Relaxed structures from a DFT study of interstitial H near the interface of amorphous HfO2 on amorphous InGaZnO4

They can include metastable forms and reference structures, such as a clean host or a free molecule. Learned potentials proposed many of the starting structures, and made any amorphous part.

A periodic cell (Ga20HHf40In20O160Zn20, charge +1), relaxed in r2SCAN:
261
Lattice="11 0 0 0 11 0 0 0 26.3517" pbc="T T T"
O 7.867 1.02 0.043
O 6.038 8.383 0.11
In 1.723 9.326 0.229
O 5.184 0.082 0.443
O 4.363 5.713 0.639
Ga 0.919 4.361 0.706
O 3.415 8.25 0.695
In 9.522 2.183 0.857
O 10.394 5.63 0.925
Zn 5.26 2.032 0.98
H 5.266 5.571 0.961
O 0.177 8.008 1.096
O 7.632 9.76 1.529
Zn 7.003 7.593 1.639
O 7.123 5.432 1.673
In 4.817 9.581 1.808
In 9.706 9.607 1.846
O 0.744 10.332 1.824
In 1.892 1.063 1.909
O 0.799 2.885 1.991
O 1.857 5.418 1.972
Zn 7.274 0.595 2.05
O 3.682 2.153 2.182
O 6.65 2.425 2.331
Ga 8.957 5.522 2.271
O 8.793 7.455 2.326
Ga 0.574 6.761 2.414
In 3.545 6.703 2.473
O 9.267 0.865 2.62
O 9.22 3.672 2.625
O 5.365 7.782 2.81
O 3.183 10.441 2.834
Zn 2.954 3.778 2.873
Zn 6.21 4.175 2.98
O 1.856 7.848 3.165
O 5.845 10.868 3.374
O 4.509 4.868 3.473
Ga 1.555 9.652 3.584
Zn 4.226 0.936 3.709
O 10.442 5.931 3.656
Zn 8.161 2.448 3.84
In 0.107 3.864 3.789
O 10.345 9.332 3.913
O 1.219 0.645 4.09
O 7.679 6.006 4.519
In 9.158 7.625 4.529
In 10.189 0.409 4.601
O 2.003 4.036 4.564
In 5.83 7.237 4.786
Ga 6.842 10.409 4.823
O 3.676 6.842 4.867
O 6.76 3.306 4.993
O 7.335 8.693 4.978
O 8.163 0.717 5.211
O 10.191 2.655 5.189
O 3.736 1.748 5.379
O 2.067 9.459 5.428
In 3.663 4.809 5.544
Ga 7.27 4.831 5.883
In 2.025 0.637 6.093
Zn 5.423 2.171 6.062
Ga 2.995 8.019 6.079
O 5.967 0.098 6.307
O 5.642 5.64 6.298
O 9.927 7.535 6.484
O 10.963 10.756 6.493
O 4.767 8.459 6.664
Zn 0.403 8.811 6.785
Ga 10.632 3.067 6.941
Ga 7.736 0.985 7.082
O 0.079 4.778 7.42
O 8.342 4.897 7.38
O 1.842 7.423 7.359
Ga 4.879 10.133 7.447
O 1.002 1.938 7.598
O 3.301 4.504 7.564
Ga 9.766 6.107 7.587
O 6.468 2.264 7.68
Zn 5.542 6.967 7.74
O 3.146 10.714 7.695
O 9.194 2.172 7.759
O 8.459 10.593 8.048
Zn 1.753 5.61 8.084
In 10.398 0.395 8.44
O 7.196 7.266 8.676
O 0.598 9.527 8.825
In 7.799 3.468 8.919
O 5.751 10.402 9.017
Zn 2.016 2.27 9.167
In 7.562 9.188 9.249
Ga 2.381 9.99 9.248
Ga 4.201 4.521 9.263
O 4.509 6.431 9.261
O 10.259 6.675 9.328
Zn 5.495 1.377 9.43
O 3.932 2.663 9.538
O 6.099 4.467 10.005
O 3.642 8.89 9.989
O 2.397 5.382 10.097
Ga 10.897 8.334 10.073
O 2.146 0.459 10.275
O 7.172 1.947 10.261
O 10.093 0.924 10.407
Ga 3.151 7.127 10.541
O 9.022 3.961 10.579
In 6.333 6.586 10.553
O 9.271 9.036 10.596
Ga 9.635 5.684 10.776
O 1.341 2.744 10.949
O 1.393 7.888 11.069
O 6.486 8.764 11.08
Ga 4.913 9.822 11.101
O 5.055 0.649 11.293
In 8.305 0.635 11.35
Zn 0.647 0.591 11.559
In 3.389 1.822 11.568
Ga 1.706 4.4 11.634
O 8.184 6.425 11.614
Zn 6.763 3.325 11.693
O 0.001 5.201 11.904
O 4.545 6.729 11.876
O 3.499 3.904 12.129
In 9.868 3.211 12.435
In 8.58 8.43 12.545
O 0.283 9.927 12.557
O 4.223 9.39 12.777
O 7.928 2.15 12.876
Ga 4.47 5.208 12.88
Ga 1.056 8.303 12.96
O 8.076 10.486 13.018
O 6.196 4.513 13.141
O 10.775 1.534 13.192
O 2.644 0.989 13.318
O 2.013 6.668 13.441
O 10.388 7.463 13.36
Zn 5.514 8.228 13.476
O 1.177 3.895 13.584
Zn 7.77 5.774 13.71
O 7.215 7.604 13.839
Zn 10.268 10.694 13.943
O 9.389 4.578 13.982
Hf 0.223 5.701 14.124
Zn 3.276 10.297 14.146
Hf 1.43 2.1 14.453
Hf 7.428 0.949 14.613
O 4.262 5.49 14.711
O 1.849 8.829 14.737
O 5.662 2.235 15.051
Hf 2.992 7.105 15.26
O 4.714 8.187 15.316
Hf 5.682 4.214 15.383
O 8.972 10.857 15.384
O 0.674 0.291 15.513
O 8.437 2.334 15.711
O 7.352 5.185 15.683
O 6.096 10.806 15.712
O 2.883 2.592 15.834
O 1.653 5.627 15.828
O 0.095 2.773 15.924
O 10.204 5.989 15.914
O 3.355 10.705 16.051
Hf 9.197 4.24 16.193
Hf 4.528 1.238 16.5
Hf 10.008 1.131 16.565
Hf 1.311 9.707 16.699
Hf 5.847 9.014 16.758
O 7.522 8.014 16.927
O 2.408 7.823 17.134
O 10.812 8.231 17.132
O 5.388 4.258 17.321
Hf 0.609 6.383 17.443
Hf 1.771 3.325 17.465
O 10.893 4.312 17.653
O 10.48 10.575 17.824
O 5.095 7.378 17.902
O 5.858 1.44 18.019
O 8.318 4.593 17.97
Hf 6.763 6.087 18.123
Hf 9.05 8.723 18.134
O 3.478 2.248 18.248
O 9.34 1.967 18.292
O 2.259 10.223 18.342
O 5.107 9.892 18.512
O 1.036 1.94 18.639
O 2.122 5.114 18.555
O 7.966 10.373 18.554
Hf 3.55 8.466 18.989
Hf 5.226 3.189 19.117
O 8.128 7.152 19.195
Hf 9.832 3.772 19.306
O 10.602 6.088 19.332
Hf 9.667 0.41 19.625
Hf 2.56 0.81 19.648
Hf 6.315 0.219 19.721
O 5.863 5.266 19.692
O 1.678 7.735 19.691
O 9.987 8.857 19.985
O 6.848 2.477 20.14
O 4.564 1.238 20.357
Hf 1.397 5.727 20.375
O 0.506 0.137 20.606
O 8.658 4.771 20.574
O 4.282 7.573 20.65
O 2.991 9.892 20.61
O 0.445 3.993 20.724
O 9.693 2.181 20.753
O 4.164 3.806 20.75
O 8.11 0.142 20.911
Hf 9.273 6.697 20.914
Hf 0.809 9.086 21.033
O 2.277 1.958 21.357
O 5.982 9.901 21.436
Hf 4.692 5.693 21.538
Hf 7.521 3.517 21.708
Hf 0.39 2.189 21.848
O 0.184 6.99 21.772
O 7.881 7.8 21.864
O 2.572 5.905 21.994
Hf 4.184 9.203 22.229
Hf 4.133 2.285 22.264
O 6.509 5.184 22.299
Hf 7.896 9.76 22.384
O 2.094 8.648 22.607
O 10.064 9.527 22.568
O 4.013 0.202 22.828
O 6.159 2.385 22.853
O 8.962 5.668 22.904
O 5.082 7.361 23.109
O 8.705 2.889 23.226
O 4.158 4.252 23.155
O 0.632 0.795 23.451
O 0.418 3.371 23.498
Hf 1.559 6.923 23.455
Hf 7.226 6.71 23.558
O 8.514 0.109 23.99
O 7.243 8.742 24.114
O 3.296 2.136 24.278
Hf 9.745 4.376 24.291
Hf 10.402 10.407 24.356
O 6.12 0.275 24.536
Hf 7.314 1.955 24.549
O 3.954 9.258 24.511
O 0.1 6.009 24.605
O 2.979 6.283 24.775
Hf 4.127 0.246 24.853
O 0.614 8.62 24.877
Hf 1.215 2.056 25.005
O 5.834 5.797 24.963
Hf 4.046 4.27 25.08
O 8.443 6.339 25.31
Hf 4.556 7.456 25.304
O 8.319 3.533 25.605
O 5.598 3.032 25.687
Hf 7.263 10.007 25.777
O 10.774 0.829 25.9
O 10.792 3.37 25.923
Hf 10.144 7.273 25.855
O 9.29 9.249 25.882
O 2.308 3.684 25.999
O 2.377 0.396 26.088
Zn 7.103 4.897 26.161

A periodic cell (Ga20HHf40In20O160Zn20, charge -1), relaxed in r2SCAN:
261
Lattice="11 0 0 0 11 0 0 0 26.3517" pbc="T T T"
O 7.929 1.123 0.026
O 6.207 8.262 0.032
In 1.784 9.306 0.244
O 5.246 0.014 0.422
O 4.381 5.693 0.405
Ga 0.829 4.331 0.682
O 3.524 8.278 0.663
O 10.292 5.542 0.765
Zn 5.261 1.997 1
In 9.635 2.086 0.956
O 0.315 7.888 1.102
O 7.586 9.818 1.51
O 7.186 5.424 1.689
Zn 6.979 7.518 1.72
O 0.764 10.261 1.821
In 1.882 1.027 1.937
O 0.703 2.804 1.925
O 1.825 5.351 1.94
In 4.867 9.596 1.877
In 9.687 9.583 1.87
Zn 7.303 0.627 2.112
O 3.662 2.143 2.162
Ga 9.007 5.498 2.195
In 3.679 6.572 2.21
O 8.836 7.481 2.231
O 6.644 2.427 2.334
Ga 0.722 6.774 2.528
O 9.309 0.758 2.628
O 9.232 3.637 2.631
O 5.361 7.773 2.813
O 3.205 10.454 2.836
Zn 2.99 3.772 2.89
Zn 6.239 4.204 2.982
O 2.06 7.832 3.127
O 4.518 4.901 3.42
O 5.843 10.892 3.407
O 10.459 5.925 3.587
Ga 1.615 9.61 3.6
Zn 4.226 0.962 3.735
In 0.114 3.828 3.785
Zn 8.187 2.487 3.93
O 10.391 9.265 3.911
O 1.221 0.614 4.083
O 2.004 4.01 4.545
O 7.669 6.021 4.504
In 9.146 7.605 4.519
In 10.197 0.353 4.628
In 5.78 7.233 4.816
O 7.322 8.69 4.937
Ga 6.836 10.414 4.859
O 6.752 3.334 4.99
O 3.666 6.79 4.984
O 8.164 0.728 5.211
O 10.177 2.637 5.189
O 3.718 1.76 5.395
O 2.073 9.429 5.446
In 3.676 4.763 5.576
Ga 7.285 4.852 5.887
In 2.02 0.636 6.11
Zn 5.4 2.223 6.087
Ga 3 8 6.151
O 5.969 0.116 6.337
O 5.663 5.628 6.342
O 9.94 7.535 6.471
O 10.97 10.753 6.516
O 4.778 8.478 6.704
Zn 0.4 8.816 6.81
Ga 10.629 3.077 6.945
Ga 7.733 1.01 7.092
O 0.093 4.791 7.409
O 8.357 4.916 7.386
O 1.837 7.464 7.456
Ga 4.881 10.152 7.48
O 0.989 1.943 7.626
O 3.279 4.496 7.614
Ga 9.78 6.118 7.591
O 6.458 2.285 7.696
O 3.144 10.728 7.719
O 9.187 2.193 7.771
Zn 5.565 6.975 7.757
Zn 1.751 5.624 8.105
O 8.461 10.61 8.052
In 10.391 0.426 8.471
O 7.216 7.281 8.707
In 7.79 3.506 8.921
O 0.589 9.563 8.864
O 5.744 10.415 9.064
Zn 2.022 2.289 9.182
Ga 4.198 4.535 9.288
O 4.514 6.453 9.283
O 10.281 6.68 9.339
In 7.579 9.207 9.274
Ga 2.379 10.003 9.265
Zn 5.497 1.399 9.432
O 3.933 2.667 9.575
O 3.645 8.907 10.012
O 6.084 4.487 10.052
O 2.413 5.391 10.149
Ga 10.909 8.338 10.085
O 2.166 0.467 10.314
O 7.162 1.99 10.266
O 10.059 0.959 10.453
O 9.036 3.976 10.578
In 6.343 6.598 10.565
Ga 3.158 7.145 10.555
O 9.285 9.031 10.633
Ga 9.648 5.695 10.783
O 1.336 2.745 10.981
O 1.401 7.899 11.096
O 6.496 8.769 11.123
Ga 4.928 9.848 11.096
In 8.229 0.602 11.328
O 5.106 0.67 11.341
Zn 0.634 0.614 11.557
In 3.41 1.816 11.584
O 8.195 6.418 11.645
Zn 6.73 3.322 11.704
Ga 1.714 4.401 11.659
O 0.003 5.208 11.931
O 4.556 6.747 11.914
O 3.509 3.893 12.167
In 9.84 3.191 12.408
In 8.571 8.426 12.561
O 0.321 9.964 12.591
O 4.22 9.407 12.773
O 7.904 2.14 12.884
Ga 4.476 5.21 12.888
Ga 1.059 8.324 12.97
O 8.126 10.495 13.061
O 10.775 1.56 13.236
O 6.204 4.514 13.177
O 2.678 1.012 13.357
O 10.396 7.483 13.388
Zn 5.501 8.202 13.428
O 2.011 6.685 13.464
O 1.208 3.922 13.609
Zn 7.783 5.778 13.705
O 7.205 7.601 13.859
Zn 10.213 10.713 13.91
O 9.388 4.57 13.997
Hf 0.219 5.708 14.122
Zn 3.289 10.304 14.149
Hf 1.434 2.119 14.447
Hf 7.436 0.965 14.617
O 4.259 5.491 14.726
O 1.859 8.844 14.756
O 5.668 2.247 15.057
Hf 2.992 7.107 15.262
O 4.707 8.194 15.291
Hf 5.691 4.225 15.374
O 8.976 10.873 15.416
O 0.693 0.316 15.539
O 8.448 2.355 15.71
O 7.346 5.217 15.726
O 6.096 10.827 15.711
O 2.889 2.6 15.849
O 1.652 5.631 15.841
O 0.113 2.797 15.936
O 10.2 6.005 15.92
O 3.381 10.702 16.066
Hf 9.2 4.254 16.201
Hf 4.528 1.259 16.502
Hf 10.027 1.151 16.561
Hf 5.824 9.036 16.726
Hf 1.319 9.726 16.689
O 7.52 8.08 16.887
O 2.41 7.832 17.14
O 10.813 8.257 17.116
O 5.375 4.253 17.312
Hf 0.609 6.406 17.437
Hf 1.769 3.341 17.463
O 10.893 4.329 17.657
O 10.471 10.592 17.833
O 5.093 7.39 17.876
O 5.856 1.456 18.023
O 8.317 4.597 17.989
Hf 6.74 6.086 18.083
Hf 9.041 8.761 18.093
O 9.342 1.996 18.278
O 3.476 2.261 18.257
O 2.255 10.244 18.342
O 5.106 9.901 18.508
O 1.039 1.953 18.643
O 2.122 5.131 18.554
O 7.967 10.404 18.563
Hf 3.542 8.483 18.978
Hf 5.222 3.209 19.123
O 8.121 7.169 19.135
Hf 9.829 3.803 19.307
O 10.595 6.104 19.307
Hf 9.648 0.447 19.611
Hf 2.568 0.829 19.65
O 5.837 5.279 19.648
Hf 6.302 0.225 19.721
O 1.659 7.76 19.681
O 9.967 8.837 19.971
O 6.86 2.526 20.135
O 4.575 1.263 20.361
Hf 1.383 5.744 20.366
O 0.483 0.149 20.599
O 8.698 4.818 20.619
O 4.257 7.577 20.621
O 2.987 9.911 20.605
O 9.696 2.211 20.727
O 0.452 4.003 20.719
O 4.146 3.815 20.753
Hf 9.263 6.768 20.849
O 8.098 0.188 20.913
Hf 0.796 9.107 21.021
O 2.279 1.954 21.367
O 5.976 9.909 21.41
Hf 4.654 5.701 21.535
Hf 7.538 3.533 21.708
O 0.149 6.997 21.747
Hf 0.388 2.188 21.841
O 7.872 7.836 21.815
O 2.541 5.93 21.979
O 6.494 5.203 22.214
Hf 4.185 9.211 22.226
Hf 4.132 2.321 22.295
Hf 7.906 9.788 22.378
O 2.068 8.673 22.595
O 10.063 9.523 22.562
O 4.037 0.209 22.822
O 6.172 2.445 22.858
O 8.876 5.674 23.037
O 5.074 7.361 23.04
O 8.778 2.814 23.171
O 4.139 4.273 23.175
O 0.614 0.785 23.437
Hf 1.509 6.954 23.445
O 0.471 3.36 23.482
Hf 7.16 6.742 23.478
O 8.524 0.106 24.013
O 7.183 8.826 24.057
O 3.283 2.111 24.28
Hf 9.761 4.309 24.255
Hf 10.402 10.394 24.375
O 3.996 9.246 24.487
O 6.13 0.37 24.551
Hf 7.344 2.029 24.554
O 0.019 6.031 24.58
O 2.941 6.331 24.684
Hf 4.143 0.225 24.847
O 5.879 5.813 24.846
O 0.63 8.611 24.896
Hf 1.229 2.011 24.998
Hf 3.974 4.33 25.14
Hf 4.585 7.396 25.325
O 8.168 3.766 25.415
O 8.262 6.762 25.407
O 5.551 3.067 25.736
Hf 7.258 10.071 25.774
O 10.844 0.748 25.914
O 10.707 3.271 25.877
H 7.567 7.309 25.855
Hf 10.202 7.301 25.91
O 9.319 9.28 25.929
O 2.215 3.696 25.956
O 2.421 0.377 26.093
Zn 6.724 4.764 26.293

A periodic cell (Ga20HHf40In20O160Zn20, charge +1), relaxed in HSE06:
261
Lattice="11 0 0 0 11 0 0 0 26.3517" pbc="T T T"
O 7.867 1.025 0.043
O 6.04 8.396 0.111
In 1.716 9.329 0.236
O 5.179 0.084 0.452
O 4.363 5.731 0.635
Ga 0.924 4.357 0.711
O 3.411 8.265 0.684
In 9.516 2.173 0.849
O 10.405 5.638 0.915
Zn 5.26 2.033 0.99
H 5.261 5.587 0.956
O 0.161 8.018 1.098
O 7.665 9.757 1.512
Zn 7.002 7.589 1.639
O 7.129 5.423 1.67
In 4.811 9.578 1.798
O 0.743 10.333 1.824
In 1.894 1.056 1.915
In 9.715 9.595 1.854
Zn 7.278 0.585 2.05
O 0.844 2.896 2.01
O 1.86 5.431 1.961
O 3.675 2.141 2.19
Ga 8.968 5.514 2.252
O 8.79 7.44 2.332
O 6.644 2.416 2.351
Ga 0.571 6.76 2.405
In 3.542 6.705 2.465
O 9.268 0.876 2.623
O 9.237 3.67 2.607
O 5.355 7.783 2.8
O 3.182 10.433 2.822
Zn 2.946 3.771 2.876
Zn 6.21 4.177 2.987
O 1.857 7.849 3.144
O 5.855 10.844 3.369
O 4.499 4.871 3.47
O 10.447 5.921 3.641
Ga 1.566 9.649 3.577
Zn 4.232 0.919 3.704
Zn 8.171 2.449 3.833
In 0.11 3.865 3.79
O 10.321 9.324 3.908
O 1.214 0.623 4.092
O 7.671 6.004 4.527
In 9.146 7.611 4.523
In 10.19 0.394 4.599
O 2.001 4.05 4.568
In 5.83 7.232 4.769
Ga 6.848 10.398 4.822
O 3.682 6.86 4.854
O 6.768 3.306 4.999
O 7.327 8.679 4.964
O 8.172 0.696 5.215
O 10.205 2.649 5.178
O 3.743 1.696 5.388
O 2.061 9.449 5.417
In 3.647 4.847 5.531
Ga 7.259 4.833 5.889
In 2.024 0.614 6.088
Zn 5.433 2.157 6.058
Ga 3 8.026 6.074
O 5.978 0.084 6.304
O 5.635 5.653 6.279
O 9.923 7.499 6.467
O 10.96 10.739 6.488
O 4.76 8.461 6.662
Zn 0.396 8.787 6.772
Ga 10.637 3.04 6.935
Ga 7.74 0.967 7.083
O 1.84 7.401 7.327
O 0.072 4.753 7.417
O 8.326 4.887 7.39
Ga 4.879 10.131 7.441
O 3.317 4.513 7.542
O 1.005 1.914 7.585
Ga 9.764 6.08 7.581
O 6.48 2.245 7.681
Zn 5.53 6.968 7.736
O 3.138 10.685 7.686
O 9.198 2.157 7.758
Zn 1.753 5.593 8.068
O 8.454 10.579 8.055
In 10.391 0.366 8.427
O 7.17 7.283 8.685
O 0.597 9.502 8.819
In 7.799 3.447 8.921
O 5.748 10.394 9.005
Zn 2.025 2.244 9.156
Ga 2.375 9.979 9.244
Ga 4.203 4.52 9.251
O 4.501 6.423 9.258
O 10.239 6.646 9.327
In 7.551 9.19 9.26
Zn 5.497 1.367 9.441
O 3.933 2.67 9.532
O 6.104 4.472 9.99
O 3.626 8.885 10.007
O 2.392 5.376 10.092
Ga 10.891 8.306 10.058
O 2.143 0.452 10.26
O 7.17 1.942 10.273
O 10.091 0.884 10.384
In 6.322 6.59 10.544
Ga 3.148 7.115 10.542
O 8.989 3.946 10.613
O 9.269 9.001 10.585
Ga 9.612 5.67 10.783
O 1.356 2.733 10.94
O 1.381 7.873 11.062
O 6.475 8.766 11.076
Ga 4.9 9.814 11.11
O 5.019 0.641 11.278
In 8.327 0.671 11.365
Zn 0.644 0.593 11.547
In 3.378 1.829 11.559
Ga 1.698 4.39 11.62
O 8.165 6.422 11.607
Zn 6.79 3.359 11.687
O 10.989 5.184 11.898
O 4.539 6.714 11.863
O 3.482 3.902 12.14
In 9.862 3.232 12.477
In 8.581 8.435 12.527
O 0.296 9.933 12.561
O 4.236 9.395 12.793
O 7.934 2.162 12.888
Ga 4.46 5.205 12.88
Ga 1.044 8.303 12.949
O 8.096 10.498 13.004
O 10.776 1.55 13.184
O 6.185 4.518 13.151
O 2.642 1.008 13.311
O 10.382 7.464 13.344
O 2.004 6.683 13.444
Zn 5.533 8.256 13.506
O 1.16 3.901 13.588
Zn 7.757 5.793 13.72
O 7.237 7.631 13.833
Zn 10.276 10.708 13.941
O 9.386 4.598 13.993
Hf 0.225 5.712 14.122
Zn 3.257 10.311 14.137
Hf 1.429 2.105 14.455
Hf 7.432 0.958 14.622
O 4.259 5.5 14.708
O 1.845 8.835 14.742
O 5.666 2.246 15.074
Hf 2.99 7.121 15.258
O 4.721 8.187 15.335
Hf 5.676 4.226 15.39
O 8.971 10.874 15.382
O 0.669 0.296 15.512
O 8.448 2.343 15.715
O 7.349 5.185 15.684
O 6.097 10.813 15.717
O 2.879 2.595 15.838
O 1.652 5.65 15.821
O 0.107 2.772 15.936
O 10.211 5.992 15.914
O 3.349 10.72 16.048
Hf 9.192 4.254 16.196
Hf 4.529 1.24 16.509
Hf 10.01 1.137 16.569
Hf 1.319 9.711 16.701
Hf 5.854 9.018 16.773
O 7.524 8.015 16.946
O 2.413 7.832 17.135
O 10.818 8.234 17.141
O 5.397 4.275 17.331
Hf 0.611 6.383 17.441
Hf 1.768 3.323 17.47
O 10.89 4.315 17.655
O 10.481 10.578 17.819
O 5.106 7.392 17.919
O 5.856 1.447 18.03
O 8.322 4.602 17.973
Hf 6.765 6.094 18.143
Hf 9.057 8.725 18.141
O 3.482 2.255 18.247
O 9.348 1.961 18.299
O 2.267 10.224 18.346
O 5.108 9.901 18.513
O 1.047 1.943 18.647
O 2.11 5.119 18.551
O 7.97 10.372 18.561
Hf 3.551 8.474 18.997
Hf 5.228 3.192 19.122
O 8.139 7.158 19.209
Hf 9.835 3.762 19.307
O 10.604 6.096 19.337
Hf 9.676 0.397 19.632
Hf 6.32 0.226 19.726
Hf 2.563 0.812 19.654
O 5.863 5.269 19.703
O 1.684 7.737 19.696
O 9.995 8.899 19.983
O 6.843 2.482 20.155
O 4.563 1.242 20.359
Hf 1.39 5.732 20.372
O 0.522 0.141 20.61
O 8.663 4.76 20.574
O 2.993 9.893 20.613
O 9.712 2.17 20.749
O 0.44 3.996 20.725
O 4.279 7.578 20.66
O 4.176 3.807 20.758
O 8.111 0.142 20.912
Hf 9.273 6.682 20.92
Hf 0.816 9.089 21.033
O 2.283 1.964 21.36
O 5.989 9.904 21.438
Hf 4.686 5.697 21.547
Hf 7.509 3.533 21.718
Hf 0.397 2.19 21.849
O 0.186 6.997 21.767
O 7.9 7.8 21.875
O 2.566 5.904 21.991
Hf 4.191 9.206 22.23
Hf 4.135 2.285 22.268
O 6.503 5.197 22.305
Hf 7.902 9.761 22.383
O 2.096 8.648 22.607
O 10.066 9.537 22.574
O 4.021 0.206 22.834
O 6.159 2.397 22.865
O 8.954 5.657 22.9
O 5.084 7.366 23.111
O 8.694 2.9 23.227
O 4.154 4.253 23.156
Hf 1.564 6.926 23.45
O 0.63 0.804 23.456
O 0.407 3.366 23.507
Hf 7.228 6.716 23.559
O 8.509 0.109 23.994
O 7.241 8.747 24.11
O 3.297 2.135 24.285
Hf 9.743 4.379 24.296
Hf 10.402 10.411 24.358
O 3.963 9.263 24.501
O 6.119 0.285 24.551
Hf 7.314 1.958 24.55
O 0.1 6.017 24.593
O 2.985 6.292 24.768
Hf 4.126 0.246 24.857
O 0.622 8.629 24.888
Hf 1.214 2.059 25.007
O 5.836 5.811 24.966
Hf 4.042 4.28 25.078
O 8.455 6.332 25.3
Hf 4.559 7.467 25.303
O 8.321 3.528 25.602
O 5.594 3.055 25.705
Hf 10.148 7.278 25.847
Hf 7.273 10.01 25.772
O 10.771 0.834 25.899
O 10.791 3.365 25.939
O 9.295 9.243 25.86
O 2.302 3.694 25.989
O 2.372 0.39 26.091
Zn 7.092 4.883 26.158
